Relaxed crystal structures

Sc4CoGe8 (Pmm2), relaxed in PBEsol:
{"group": "Pmm2", "cell": {"a": 3.841, "b": 3.909, "c": 14.91}, "sites": [["Sc", "1a", 0, 0, 0], ["Sc", "1b", 0, 0.5, 0.49], ["Sc", "1c", 0.5, 0, 0.1991], ["Sc", "1d", 0.5, 0.5, 0.7], ["Co", "1a", 0, 0, 0.7858], ["Ge", "1a", 0, 0, 0.3447], ["Ge", "1a", 0, 0, 0.6363], ["Ge", "1b", 0, 0.5, 0.1602], ["Ge", "1b", 0, 0.5, 0.8624], ["Ge", "1c", 0.5, 0, 0.5246], ["Ge", "1c", 0.5, 0, 0.8648], ["Ge", "1d", 0.5, 0.5, 0.0434], ["Ge", "1d", 0.5, 0.5, 0.343]]}
